Relaxed structures from a DFT study of BC adsorbed on Si-terminated NiSi2(111)

They can include metastable forms and reference structures, such as a clean host or a free molecule. Learned potentials proposed many of the starting structures, and made any amorphous part.

A slab (BCNi36Si72), relaxed in rev-vdW-DF2 with the first 54 atoms held:
110
Lattice="11.5344 0 0 -5.7672 9.9891 0 0 0 25" pbc="T T F"
Si 0 2.22 6
Si 3.845 2.22 6
Si 7.69 2.22 6
Si -1.922 5.55 6
Si 1.922 5.55 6
Si 5.767 5.55 6
Si -3.845 8.879 6
Si 0 8.879 6
Si 3.845 8.879 6
Ni 1.922 1.11 6.785
Ni 5.767 1.11 6.785
Ni 9.612 1.11 6.785
Ni 0 4.44 6.785
Ni 3.845 4.44 6.785
Ni 7.69 4.44 6.785
Ni -1.922 7.769 6.785
Ni 1.922 7.769 6.785
Ni 5.767 7.769 6.785
Si 0 0 7.57
Si 3.845 0 7.57
Si 7.69 0 7.57
Si -1.922 3.33 7.57
Si 1.922 3.33 7.57
Si 5.767 3.33 7.57
Si -3.845 6.659 7.57
Si 0 6.659 7.57
Si 3.845 6.659 7.57
Si 1.922 1.11 9.139
Si 5.767 1.11 9.139
Si 9.612 1.11 9.139
Si 0 4.44 9.139
Si 3.845 4.44 9.139
Si 7.69 4.44 9.139
Si -1.922 7.769 9.139
Si 1.922 7.769 9.139
Si 5.767 7.769 9.139
Ni 0 0 9.924
Ni 3.845 0 9.924
Ni 7.69 0 9.924
Ni -1.922 3.33 9.924
Ni 1.922 3.33 9.924
Ni 5.767 3.33 9.924
Ni -3.845 6.659 9.924
Ni 0 6.659 9.924
Ni 3.845 6.659 9.924
Si 0 2.22 10.709
Si 3.845 2.22 10.709
Si 7.69 2.22 10.709
Si -1.922 5.55 10.709
Si 1.922 5.55 10.709
Si 5.767 5.55 10.709
Si -3.845 8.879 10.709
Si 0 8.879 10.709
Si 3.845 8.879 10.709
Si -1.904 3.32 12.272
Si 1.959 3.316 12.265
Si 5.793 3.336 12.278
Si -3.807 6.647 12.274
Si 0.034 6.637 12.277
Si 3.893 6.625 12.279
Si -5.734 9.959 12.272
Si -1.892 9.973 12.278
Si 1.941 9.964 12.276
Ni 0.039 2.207 13.025
Ni 7.695 2.211 13.04
Ni 3.876 8.832 13.04
Ni 3.875 2.211 13.066
Ni -1.888 5.529 13.062
Ni 1.962 5.523 13.071
Ni 5.832 5.548 13.13
Ni -3.813 8.863 13.061
Ni 0.025 8.853 13.067
Si 9.634 1.084 13.739
Si 1.953 1.093 13.852
Si 5.791 1.092 13.85
Si 0.035 4.416 13.857
Si 3.896 4.43 13.877
Si 7.752 4.406 13.931
Si -1.909 7.736 13.866
Si 1.956 7.739 13.852
Si 5.806 7.778 13.928
Si 0.041 2.189 15.354
Si 7.695 2.202 15.421
Si -0.013 8.816 15.431
Si 3.88 8.809 15.42
Si 3.882 2.216 15.451
Si -1.86 5.522 15.457
Si 1.984 5.5 15.454
Si 5.872 5.556 15.532
Si -3.787 8.863 15.459
Ni 9.597 1.046 15.947
Ni 1.949 1.114 16.162
Ni 5.772 1.064 16.157
Ni 0.063 4.375 16.169
Ni 3.943 4.44 16.183
Ni -1.895 7.729 16.178
Ni 1.935 7.713 16.159
Ni 7.816 4.367 16.28
Ni 5.817 7.832 16.277
Si 1.996 3.316 16.906
Si 5.839 3.277 16.921
Si 0.029 6.602 16.904
Si 3.884 6.665 16.922
Si 1.862 9.901 16.885
Si -1.909 9.961 16.907
Si -3.791 6.634 16.959
Si -0.004 0.202 17.07
Si -1.702 3.141 17.078
B 8.994 0.702 18.012
C 10.239 1.415 17.952

A slab (BCNi36Si72), relaxed in rev-vdW-DF2 with the first 54 atoms held:
110
Lattice="11.5344 0 0 -5.7672 9.9891 0 0 0 25" pbc="T T F"
Si 0 2.22 6
Si 3.845 2.22 6
Si 7.69 2.22 6
Si -1.922 5.55 6
Si 1.922 5.55 6
Si 5.767 5.55 6
Si -3.845 8.879 6
Si 0 8.879 6
Si 3.845 8.879 6
Ni 1.922 1.11 6.785
Ni 5.767 1.11 6.785
Ni 9.612 1.11 6.785
Ni 0 4.44 6.785
Ni 3.845 4.44 6.785
Ni 7.69 4.44 6.785
Ni -1.922 7.769 6.785
Ni 1.922 7.769 6.785
Ni 5.767 7.769 6.785
Si 0 0 7.57
Si 3.845 0 7.57
Si 7.69 0 7.57
Si -1.922 3.33 7.57
Si 1.922 3.33 7.57
Si 5.767 3.33 7.57
Si -3.845 6.659 7.57
Si 0 6.659 7.57
Si 3.845 6.659 7.57
Si 1.922 1.11 9.139
Si 5.767 1.11 9.139
Si 9.612 1.11 9.139
Si 0 4.44 9.139
Si 3.845 4.44 9.139
Si 7.69 4.44 9.139
Si -1.922 7.769 9.139
Si 1.922 7.769 9.139
Si 5.767 7.769 9.139
Ni 0 0 9.924
Ni 3.845 0 9.924
Ni 7.69 0 9.924
Ni -1.922 3.33 9.924
Ni 1.922 3.33 9.924
Ni 5.767 3.33 9.924
Ni -3.845 6.659 9.924
Ni 0 6.659 9.924
Ni 3.845 6.659 9.924
Si 0 2.22 10.709
Si 3.845 2.22 10.709
Si 7.69 2.22 10.709
Si -1.922 5.55 10.709
Si 1.922 5.55 10.709
Si 5.767 5.55 10.709
Si -3.845 8.879 10.709
Si 0 8.879 10.709
Si 3.845 8.879 10.709
Si -1.881 3.314 12.272
Si 1.952 3.303 12.279
Si 5.787 3.314 12.272
Si 0.054 6.639 12.274
Si 3.853 6.637 12.273
Si -3.814 6.651 12.276
Si -5.739 9.972 12.279
Si -1.886 9.972 12.278
Si 1.953 9.968 12.272
Ni 7.722 2.199 13.04
Ni -1.861 5.544 13.029
Ni 5.772 5.544 13.03
Ni 0.026 2.201 13.069
Ni 3.883 2.201 13.069
Ni 1.956 5.503 13.113
Ni -3.81 8.866 13.058
Ni 0.04 8.855 13.074
Ni 3.872 8.855 13.07
Si 7.724 4.441 13.745
Si 1.957 1.104 13.861
Si 5.81 1.091 13.859
Si 9.638 1.09 13.856
Si 0.019 4.408 13.908
Si 3.898 4.407 13.911
Si -1.885 7.749 13.859
Si 1.957 7.732 13.878
Si 5.801 7.75 13.858
Si 7.738 2.21 15.391
Si -1.839 5.54 15.404
Si 5.783 5.539 15.406
Si -3.797 8.916 15.424
Si 0.036 2.173 15.47
Si 3.905 2.175 15.468
Si 1.972 5.465 15.509
Si 0.061 8.839 15.459
Si 3.878 8.838 15.458
Ni 7.74 4.493 15.95
Ni 1.971 1.103 16.172
Ni 5.846 1.074 16.163
Ni 9.63 1.071 16.16
Ni -0.007 4.371 16.249
Ni 1.97 7.686 16.182
Ni -1.882 7.764 16.169
Ni 5.823 7.764 16.169
Ni 3.952 4.372 16.252
Si 1.972 3.295 16.937
Si 0.018 6.615 16.922
Si 3.924 6.617 16.921
Si -3.797 6.734 16.938
Si 1.972 9.926 16.889
Si -5.727 9.976 16.921
Si -1.865 9.977 16.916
Si 5.965 3.263 17.028
Si 9.516 3.26 17.026
B 7.741 3.852 18.032
C 7.737 5.274 17.968

A slab (BCNi36Si72), relaxed in rev-vdW-DF2 with the first 54 atoms held:
110
Lattice="11.5344 0 0 -5.7672 9.9891 0 0 0 25" pbc="T T F"
Si 0 2.22 6
Si 3.845 2.22 6
Si 7.69 2.22 6
Si -1.922 5.55 6
Si 1.922 5.55 6
Si 5.767 5.55 6
Si -3.845 8.879 6
Si 0 8.879 6
Si 3.845 8.879 6
Ni 1.922 1.11 6.785
Ni 5.767 1.11 6.785
Ni 9.612 1.11 6.785
Ni 0 4.44 6.785
Ni 3.845 4.44 6.785
Ni 7.69 4.44 6.785
Ni -1.922 7.769 6.785
Ni 1.922 7.769 6.785
Ni 5.767 7.769 6.785
Si 0 0 7.57
Si 3.845 0 7.57
Si 7.69 0 7.57
Si -1.922 3.33 7.57
Si 1.922 3.33 7.57
Si 5.767 3.33 7.57
Si -3.845 6.659 7.57
Si 0 6.659 7.57
Si 3.845 6.659 7.57
Si 1.922 1.11 9.139
Si 5.767 1.11 9.139
Si 9.612 1.11 9.139
Si 0 4.44 9.139
Si 3.845 4.44 9.139
Si 7.69 4.44 9.139
Si -1.922 7.769 9.139
Si 1.922 7.769 9.139
Si 5.767 7.769 9.139
Ni 0 0 9.924
Ni 3.845 0 9.924
Ni 7.69 0 9.924
Ni -1.922 3.33 9.924
Ni 1.922 3.33 9.924
Ni 5.767 3.33 9.924
Ni -3.845 6.659 9.924
Ni 0 6.659 9.924
Ni 3.845 6.659 9.924
Si 0 2.22 10.709
Si 3.845 2.22 10.709
Si 7.69 2.22 10.709
Si -1.922 5.55 10.709
Si 1.922 5.55 10.709
Si 5.767 5.55 10.709
Si -3.845 8.879 10.709
Si 0 8.879 10.709
Si 3.845 8.879 10.709
Si -1.89 3.308 12.276
Si 1.956 3.309 12.276
Si 5.797 3.31 12.275
Si -3.816 6.641 12.276
Si 0.035 6.639 12.271
Si 3.869 6.646 12.27
Si -5.734 9.971 12.273
Si -1.884 9.968 12.274
Si 1.959 9.969 12.276
Ni 5.786 5.534 13.041
Ni 0.032 2.2 13.063
Ni 3.881 2.196 13.062
Ni 7.723 2.197 13.066
Ni -1.884 5.531 13.052
Ni 1.954 5.526 13.072
Ni -3.807 8.862 13.05
Ni 0.04 8.853 13.065
Ni 3.886 8.863 13.08
Si 7.72 4.426 13.83
Si 1.951 1.087 13.853
Si 5.806 1.081 13.855
Si 9.648 1.095 13.875
Si 0.029 4.418 13.865
Si 3.885 4.419 13.858
Si -1.885 7.745 13.852
Si 1.966 7.745 13.869
Si 5.814 7.739 13.87
Si 0.044 2.19 15.448
Si 3.865 2.156 15.437
Si 7.734 2.173 15.445
Si -1.863 5.527 15.424
Si 5.819 5.513 15.418
Si 0.064 8.832 15.446
Si -3.781 8.886 15.426
Si 1.99 5.511 15.456
Si 3.925 8.832 15.469
Ni 7.754 4.398 16.081
Ni 1.952 1.089 16.171
Ni 5.806 1.052 16.162
Ni 9.66 1.071 16.188
Ni 0.053 4.419 16.174
Ni 3.912 4.379 16.162
Ni -1.868 7.744 16.157
Ni 2.001 7.724 16.176
Ni 5.872 7.719 16.185
Si -1.858 3.31 16.928
Si 1.98 3.303 16.897
Si 0.051 6.638 16.903
Si 3.931 6.604 16.917
Si -5.707 9.938 16.912
Si 1.966 9.948 16.895
Si -1.888 9.951 16.912
Si 5.778 3.213 16.95
Si -3.726 6.664 17.018
C 7.823 5.261 18.138
B 6.983 4.143 18.151
